Relaxed structures: P4/mbm Hf3Si2(100) on P-3m1 BaMg2Bi2(0001)

5 cells of Hf3Si2(100) on 6 of BaMg2Bi2(0001), with [012] along [11-20]; the film is strained by +1.1% and −4.6% in the plane and +1.5% along its normal. The learned potential PET-MAD placed the film on the substrate, for up to three pairs of terminations. DFT then relaxed up to 6 Å on each side of the interface, with the rest of the substrate held and the rest of the film rigid, and the same atoms of each slab alone.

The strained slab of P4/mbm Hf3Si2(100) alone (60 Hf and 40 Si atoms), relaxed in r2SCAN+rVV10:
100
Lattice="-9.721 0 0 2.4302 -12.6279 0 0 0 26.88" pbc="T T F"
Si -3.716 -11.246 6.843
Si -6.146 -8.721 6.843
Si 1.144 -6.195 6.843
Si -1.286 -3.67 6.843
Si -3.716 -1.144 6.843
Hf -6.252 -11.314 7.314
Hf 1.038 -8.788 7.314
Hf -1.392 -6.263 7.314
Hf -3.822 -3.737 7.314
Hf -6.252 -1.212 7.314
Hf -1.49 -11.462 8.227
Hf -3.92 -8.936 8.227
Hf -6.35 -6.411 8.227
Hf -8.78 -3.885 8.227
Hf -1.49 -1.359 8.227
Si 1.189 -11.161 8.62
Si -1.241 -8.635 8.62
Si -3.671 -6.11 8.62
Si -6.101 -3.584 8.62
Si -8.532 -1.058 8.62
Hf -4.27 -11.821 9.54
Hf -6.701 -9.295 9.54
Hf 0.59 -6.769 9.54
Hf -1.84 -4.244 9.54
Hf -4.27 -1.718 9.54
Si -0.002 -12.438 10.343
Si -2.433 -9.912 10.343
Si -4.863 -7.387 10.343
Si -7.293 -4.861 10.343
Si -0.002 -2.336 10.343
Hf -7.073 -12.2 10.721
Hf 0.218 -9.675 10.721
Hf -2.212 -7.149 10.721
Hf -4.643 -4.623 10.721
Hf -7.073 -2.098 10.721
Hf -2.195 -12.187 11.802
Hf -4.625 -9.662 11.802
Hf -7.055 -7.136 11.802
Hf 0.235 -4.61 11.802
Hf -2.195 -2.085 11.802
Si -4.863 -12.434 12.166
Si -7.293 -9.909 12.166
Si -0.002 -7.383 12.166
Si -2.433 -4.858 12.166
Si -4.863 -2.332 12.166
Hf 0.589 -11.812 13.036
Hf -1.842 -9.286 13.036
Hf -4.272 -6.76 13.036
Hf -6.702 -4.235 13.036
Hf -9.132 -1.709 13.036
Si -3.679 -11.19 13.907
Si -6.109 -8.665 13.907
Si 1.181 -6.139 13.907
Si -1.249 -3.613 13.907
Si -3.679 -1.088 13.907
Hf -6.338 -11.429 14.258
Hf 0.953 -8.904 14.258
Hf -1.477 -6.378 14.258
Hf -3.907 -3.853 14.258
Hf -6.338 -1.327 14.258
Hf -1.479 -11.43 15.344
Hf -3.909 -8.905 15.344
Hf -6.339 -6.379 15.344
Hf -8.769 -3.853 15.344
Hf -1.479 -1.328 15.344
Si 1.179 -11.19 15.689
Si -1.251 -8.665 15.689
Si -3.681 -6.139 15.689
Si -6.112 -3.614 15.689
Si -8.542 -1.088 15.689
Hf -4.271 -11.811 16.567
Hf -6.701 -9.285 16.567
Hf 0.59 -6.76 16.567
Hf -1.841 -4.234 16.567
Hf -4.271 -1.708 16.567
Si -0.014 -12.451 17.437
Si -2.445 -9.925 17.437
Si -4.875 -7.4 17.437
Si -7.305 -4.874 17.437
Si -0.014 -2.348 17.437
Hf -7.07 -12.215 17.777
Hf 0.22 -9.69 17.777
Hf -2.21 -7.164 17.777
Hf -4.64 -4.638 17.777
Hf -7.07 -2.113 17.777
Hf -2.204 -12.185 18.883
Hf -4.635 -9.659 18.883
Hf -7.065 -7.134 18.883
Hf 0.226 -4.608 18.883
Hf -2.204 -2.083 18.883
Si -4.853 -12.414 19.253
Si -7.283 -9.889 19.253
Si 0.008 -7.363 19.253
Si -2.423 -4.837 19.253
Si -4.853 -2.312 19.253
Hf 0.643 -11.803 19.988
Hf -1.788 -9.277 19.988
Hf -4.218 -6.751 19.988
Hf -6.648 -4.226 19.988
Hf -9.078 -1.7 19.988
